Relaxed structures: P42/mnm MgF2(100) on I4/mmm K2HgO2(101)

4 cells of MgF2(100) on 2 of K2HgO2(101), with [012] along [1-1-1]; the film is strained by +2.0% and −1.2% in the plane and −0.4% along its normal. The learned potential PET-MAD placed the film on the substrate, for up to three pairs of terminations. DFT then relaxed up to 6 Å on each side of the interface, with the rest of the substrate held and the rest of the film rigid, and the same atoms of each slab alone.

The interface (64 F, 10 Hg, 20 K, 32 Mg and 20 O atoms), relaxed in r2SCAN+rVV10:
146
Lattice="1.928 7.2549 0 -7.7119 0 0 0 0 51.2" pbc="T T F"
K -5.792 7.173 6.812
K -1.936 7.173 6.812
O -3.85 2.264 7.621
O 0.006 2.264 7.621
Hg -3.854 4.185 7.915
Hg 0.002 4.185 7.915
O -3.865 6.142 8.288
O -0.009 6.142 8.288
K -5.782 1.392 9.236
K -1.926 1.392 9.236
K -5.785 5.914 10.415
K -1.929 5.914 10.415
O -3.858 1.162 11.188
O -0.002 1.162 11.188
Hg -3.856 3.074 11.674
Hg 0 3.074 11.674
O -3.856 4.989 12.202
O 0 4.989 12.202
K -5.784 0.27 12.901
K -1.928 0.27 12.901
K -5.784 4.854 14.165
K -1.928 4.854 14.165
O -3.856 0.135 14.864
O 0 0.135 14.864
Hg -3.856 2.049 15.392
Hg 0 2.049 15.392
O -3.856 3.964 15.919
O 0 3.964 15.919
K -3.856 6.5 16.618
K 0 6.5 16.618
K -5.784 3.829 17.882
K -1.928 3.829 17.882
O -5.784 6.365 18.581
O -1.928 6.365 18.581
Hg -3.861 1.012 19.086
Hg 0.003 1.015 19.089
O -3.863 2.911 19.606
O 0.005 2.916 19.602
K -3.863 5.448 20.372
K 0.002 5.441 20.367
K -5.765 2.689 21.581
K -1.95 2.676 21.555
O -1.951 5.235 22.412
O -5.772 5.251 22.5
Hg -5.782 7.208 22.871
Hg -1.932 7.16 22.903
O -0.01 1.878 23.156
O -3.84 1.804 23.338
K -3.846 4.208 23.948
K -0.035 4.259 23.878
F -2.072 4.34 26.206
F 0.362 5.998 26.151
F -7.037 0.829 26.286
F -4.659 2.846 26.385
Mg -5.412 1.256 27.121
Mg -2.96 2.985 27.218
Mg -5.871 6.626 27.187
Mg -0.54 4.775 27.279
F -3.529 1.224 27.971
F -3.994 6.682 28.006
F -1.117 3.053 28.089
F 1.292 4.899 28.132
F -0.937 0.378 28.63
F -1.401 5.835 28.64
F -6.205 2.184 28.667
F -3.764 4.005 28.685
Mg -2.713 0.242 29.506
Mg -0.278 2.025 29.529
Mg -5.572 3.846 29.534
Mg -3.191 5.691 29.514
F -4.481 0.081 30.404
F -2.072 1.875 30.412
F 0.35 3.675 30.433
F -4.951 5.508 30.426
F -7.125 0.959 30.935
F -4.713 2.779 30.944
F -2.306 4.607 30.937
F 0.1 6.413 30.926
Mg -5.353 1.142 31.83
Mg -2.942 2.955 31.83
Mg -0.532 4.769 31.83
Mg -5.834 6.583 31.83
F -3.585 1.325 32.733
F -1.175 3.139 32.733
F 1.235 4.953 32.733
F -4.067 6.766 32.733
F -0.936 0.416 33.211
F -6.238 2.229 33.211
F -3.828 4.043 33.211
F -1.418 5.857 33.211
Mg -2.703 0.233 34.113
Mg -0.293 2.047 34.113
Mg -5.595 3.861 34.113
Mg -3.185 5.674 34.113
F -4.47 0.05 35.016
F -2.06 1.864 35.016
F 0.35 3.678 35.016
F -4.952 5.491 35.016
F -7.119 0.958 35.494
F -4.709 2.772 35.494
F -2.299 4.586 35.494
F 0.111 6.399 35.494
Mg -5.353 1.142 36.396
Mg -2.942 2.955 36.396
Mg -0.532 4.769 36.396
Mg -5.834 6.583 36.396
F -3.585 1.325 37.299
F -1.175 3.139 37.299
F 1.235 4.953 37.299
F -4.067 6.766 37.299
F -0.936 0.416 37.777
F -6.238 2.229 37.777
F -3.828 4.043 37.777
F -1.418 5.857 37.777
Mg -2.703 0.233 38.679
Mg -0.293 2.047 38.679
Mg -5.595 3.861 38.679
Mg -3.185 5.674 38.679
F -4.474 0.057 39.581
F -2.064 1.871 39.581
F 0.346 3.684 39.581
F -4.956 5.498 39.581
F -7.13 0.972 40.088
F -4.72 2.786 40.088
F -2.31 4.6 40.088
F 0.1 6.413 40.088
Mg -5.352 1.139 40.978
Mg -2.942 2.953 40.978
Mg -0.532 4.766 40.978
Mg -5.834 6.58 40.978
F -3.566 1.293 41.863
F -1.156 3.107 41.863
F 1.254 4.921 41.863
F -4.048 6.734 41.863
F -0.871 0.335 42.455
F -6.173 2.149 42.455
F -3.763 3.962 42.455
F -1.353 5.776 42.455
Mg -2.734 0.283 43.303
Mg -0.324 2.096 43.303
Mg -5.626 3.91 43.303
Mg -3.216 5.724 43.303
F -1.885 1.66 44.291
F 0.525 3.473 44.291
F -4.777 5.287 44.291
F -2.367 7.101 44.291

The slab of I4/mmm K2HgO2(101) alone (10 Hg, 20 K and 20 O atoms), relaxed in r2SCAN+rVV10:
50
Lattice="1.928 7.2549 0 -7.7119 0 0 0 0 30.24" pbc="T T F"
K -5.792 7.173 6.546
K -1.936 7.173 6.546
O -3.85 2.264 7.354
O 0.006 2.264 7.354
Hg -3.854 4.185 7.648
Hg 0.002 4.185 7.648
O -3.865 6.142 8.021
O -0.009 6.142 8.021
K -5.782 1.392 8.97
K -1.926 1.392 8.97
K -5.785 5.914 10.148
K -1.929 5.914 10.148
O -3.858 1.162 10.921
O -0.002 1.162 10.921
Hg -3.856 3.074 11.407
Hg 0 3.074 11.407
O -3.856 4.989 11.935
O 0 4.989 11.935
K -5.784 0.27 12.634
K -1.928 0.27 12.634
K -5.784 4.854 13.898
K -1.928 4.854 13.898
O -3.856 0.135 14.597
O 0 0.135 14.597
Hg -3.856 2.049 15.125
Hg 0 2.049 15.125
O -3.856 3.964 15.653
O 0 3.964 15.653
K -3.856 6.5 16.352
K 0 6.5 16.352
K -5.784 3.829 17.615
K -1.928 3.829 17.615
O -5.784 6.365 18.314
O -1.928 6.365 18.314
Hg -3.856 1.018 18.801
Hg 0 1.018 18.801
O -3.856 2.922 19.297
O 0 2.922 19.297
K -3.856 5.435 20.098
K 0.001 5.436 20.096
K -5.784 2.675 21.247
K -1.929 2.677 21.246
O -5.786 5.196 22.224
O -1.93 5.198 22.224
Hg -5.786 7.156 22.568
Hg -1.929 7.158 22.569
O -3.855 1.825 22.857
O -0.001 1.823 22.855
K -3.858 4.16 23.652
K -0.003 4.158 23.651

The strained slab of P42/mnm MgF2(100) alone (64 F and 32 Mg atoms), relaxed in r2SCAN+rVV10:
96
Lattice="1.928 7.2549 0 -7.7119 0 0 0 0 32" pbc="T T F"
F -6.966 0.78 6.985
F -4.556 2.593 6.985
F -2.146 4.407 6.985
F 0.264 6.22 6.985
Mg -5.392 1.2 7.952
Mg -2.982 3.014 7.952
Mg -0.572 4.827 7.952
Mg -5.874 6.641 7.952
F -3.528 1.254 8.799
F -1.118 3.068 8.799
F 1.292 4.882 8.799
F -4.01 6.695 8.799
F -0.92 0.393 9.397
F -6.221 2.207 9.397
F -3.812 4.021 9.397
F -1.401 5.834 9.397
Mg -2.707 0.242 10.27
Mg -0.297 2.055 10.27
Mg -5.599 3.869 10.27
Mg -3.189 5.683 10.27
F -4.484 0.074 11.165
F -2.074 1.888 11.165
F 0.336 3.702 11.165
F -4.966 5.516 11.165
F -7.134 0.978 11.678
F -4.724 2.792 11.678
F -2.314 4.606 11.678
F 0.096 6.42 11.678
Mg -5.362 1.152 12.575
Mg -2.952 2.966 12.575
Mg -0.542 4.78 12.575
Mg -5.844 6.593 12.575
F -3.594 1.336 13.478
F -1.185 3.149 13.478
F 1.226 4.963 13.478
F -4.076 6.777 13.478
F -0.946 0.426 13.956
F -6.248 2.24 13.956
F -3.838 4.054 13.956
F -1.428 5.867 13.956
Mg -2.712 0.244 14.858
Mg -0.302 2.058 14.858
Mg -5.604 3.871 14.858
Mg -3.195 5.685 14.858
F -4.479 0.061 15.761
F -2.07 1.874 15.761
F 0.34 3.688 15.761
F -4.962 5.502 15.761
F -7.128 0.969 16.238
F -4.719 2.783 16.238
F -2.309 4.596 16.238
F 0.101 6.41 16.238
Mg -5.362 1.152 17.141
Mg -2.952 2.966 17.141
Mg -0.542 4.78 17.141
Mg -5.844 6.593 17.141
F -3.594 1.336 18.044
F -1.185 3.149 18.044
F 1.226 4.963 18.044
F -4.076 6.777 18.044
F -0.946 0.426 18.521
F -6.248 2.24 18.521
F -3.838 4.054 18.521
F -1.428 5.867 18.521
Mg -2.712 0.244 19.424
Mg -0.302 2.058 19.424
Mg -5.604 3.871 19.424
Mg -3.195 5.685 19.424
F -4.484 0.068 20.326
F -2.074 1.881 20.326
F 0.336 3.695 20.326
F -4.965 5.509 20.326
F -7.139 0.983 20.833
F -4.729 2.796 20.833
F -2.319 4.61 20.833
F 0.091 6.424 20.833
Mg -5.362 1.149 21.723
Mg -2.951 2.963 21.723
Mg -0.542 4.777 21.723
Mg -5.843 6.591 21.723
F -3.575 1.304 22.607
F -1.165 3.117 22.607
F 1.245 4.931 22.607
F -4.057 6.745 22.607
F -0.881 0.345 23.199
F -6.182 2.159 23.199
F -3.772 3.973 23.199
F -1.363 5.787 23.199
Mg -2.743 0.293 24.047
Mg -0.333 2.107 24.047
Mg -5.635 3.921 24.047
Mg -3.225 5.734 24.047
F -1.894 1.67 25.036
F 0.516 3.484 25.036
F -4.786 5.298 25.036
F -2.376 7.111 25.036
